Relaxed structures: Fm-3m ThN(111) on Pm-3m TmIn3(111)

3 cells of ThN(111) on 1 of TmIn3(111), with [11-2] along [10-1]; the film is strained by +1.9% and +1.9% in the plane and −1.9% along its normal. The learned potential PET-MAD placed the film on the substrate, for up to three pairs of terminations. DFT then relaxed up to 6 Å on each side of the interface, with the rest of the substrate held and the rest of the film rigid, and the same atoms of each slab alone.

The interface (15 In, 12 N, 12 Th and 5 Tm atoms), relaxed in r2SCAN+rVV10:
44
Lattice="6.4407 0 0 -3.2204 5.5778 0 0 0 38.4" pbc="T T F"
In 1.623 0.941 7.613
In 4.816 0.94 7.615
In 3.223 3.693 7.616
Tm -0.001 3.72 7.828
In 3.218 0.028 10.371
In 1.629 2.777 10.376
In 4.807 2.777 10.375
Tm -3.22 5.576 10.458
In 0 1.859 13.059
Tm 3.22 1.859 13.059
In -1.61 4.648 13.059
In 1.61 4.648 13.059
In 1.608 0.956 15.683
In 4.831 0.968 15.693
In 3.219 3.678 15.668
Tm 0.004 3.762 15.73
Tm 3.238 5.441 18.138
In 3.214 0.258 18.363
In -1.498 2.797 18.48
In 1.487 2.833 18.483
Th 3.179 2.544 21.236
Th -0.078 4.372 21.235
Th -0.05 0.748 21.34
N 4.235 0.663 22.621
N 1.071 2.596 22.64
N -2.204 4.395 22.647
Th 2.103 0.691 24.103
Th -1.114 2.553 24.102
Th 2.099 4.41 24.105
N 3.189 2.551 25.639
N -0.052 4.418 25.64
N -0.048 0.699 25.664
Th 4.248 0.697 27.06
Th 1.028 2.556 27.06
Th -2.193 4.415 27.06
N 2.111 0.698 28.265
N -1.11 2.558 28.265
N 2.111 4.417 28.265
Th -0.056 0.703 30.132
Th 3.164 2.562 30.132
Th -0.056 4.421 30.132
N 4.237 0.701 30.837
N 1.017 2.561 30.837
N -2.204 4.42 30.837

The strained slab of Fm-3m ThN(111) alone (12 N and 12 Th atoms), relaxed in r2SCAN+rVV10:
24
Lattice="6.4407 0 0 -3.2204 5.5778 0 0 0 23.04" pbc="T T F"
Th -0.05 0.754 6.73
Th 3.17 2.614 6.729
Th -0.049 4.473 6.729
N 4.238 0.741 8.057
N 1.015 2.6 8.057
N -2.205 4.461 8.057
Th 2.093 0.748 9.529
Th -1.128 2.606 9.529
Th 2.094 4.465 9.529
N -0.057 0.745 11.072
N 3.164 2.604 11.072
N -0.057 4.464 11.074
Th 4.233 0.742 12.483
Th 1.013 2.601 12.483
Th -2.208 4.46 12.483
N 2.096 0.743 13.688
N -1.125 2.603 13.688
N 2.096 4.462 13.688
Th -0.071 0.748 15.555
Th 3.149 2.607 15.555
Th -0.071 4.466 15.555
N 4.222 0.746 16.26
N 1.002 2.606 16.26
N -2.219 4.465 16.26

The interface (15 In, 12 N, 12 Th and 5 Tm atoms), relaxed in r2SCAN+rVV10:
44
Lattice="6.4407 0 0 -3.2204 5.5778 0 0 0 35.84" pbc="T T F"
In 1.623 0.941 6.506
In 4.816 0.94 6.508
In 3.223 3.693 6.509
Tm -0.001 3.72 6.721
In 3.218 0.028 9.265
In 1.629 2.777 9.269
In 4.807 2.777 9.268
Tm -3.22 5.576 9.351
In 0 1.859 11.952
Tm 3.22 1.859 11.952
In -1.61 4.648 11.952
In 1.61 4.648 11.952
In 1.668 0.927 14.634
In 4.901 0.897 14.571
Tm 0.052 3.728 14.553
In 3.22 3.721 14.613
In 4.79 2.723 16.95
Tm 3.248 5.415 17.423
In 1.15 3.015 17.634
In 3.142 0.5 17.66
N 3.443 5.018 19.571
N 3.486 1.17 19.949
N 0.314 3.065 19.855
Th 4.559 3.097 20.486
Th 1.338 1.194 20.69
Th 1.373 4.918 20.696
N 5.664 1.192 22.294
N 2.453 3.097 22.281
N -0.855 4.88 22.273
Th 3.506 1.215 23.71
Th 0.266 3.063 23.711
Th 3.506 4.915 23.72
N 1.351 1.202 25.116
N 4.571 3.062 25.116
N 1.351 4.921 25.116
Th 5.636 1.2 26.587
Th 2.416 3.059 26.587
Th -0.805 4.919 26.587
N 3.499 1.204 28.063
N 0.279 3.063 28.063
N 3.499 4.922 28.063
Th 1.347 1.21 29.367
Th 4.567 3.069 29.367
Th 1.347 4.928 29.367

The strained slab of Fm-3m ThN(111) alone (12 N and 12 Th atoms), relaxed in r2SCAN+rVV10:
24
Lattice="6.4407 0 0 -3.2204 5.5778 0 0 0 23.04" pbc="T T F"
N 3.515 1.139 6.776
N 0.294 2.998 6.776
N 3.515 4.857 6.776
Th 1.368 1.138 7.431
Th 4.588 2.998 7.431
Th 1.368 4.857 7.431
N 5.663 1.14 9.305
N 2.443 2.999 9.305
N -0.778 4.858 9.305
Th 3.515 1.139 10.56
Th 0.295 2.998 10.56
Th 3.515 4.858 10.56
N 1.368 1.136 12.002
N 4.588 2.995 12.002
N 1.368 4.855 12.002
Th 5.653 1.134 13.472
Th 2.433 2.993 13.472
Th -0.788 4.853 13.472
N 3.516 1.138 14.948
N 0.296 2.997 14.948
N 3.516 4.856 14.948
Th 1.364 1.144 16.253
Th 4.584 3.003 16.253
Th 1.364 4.862 16.253
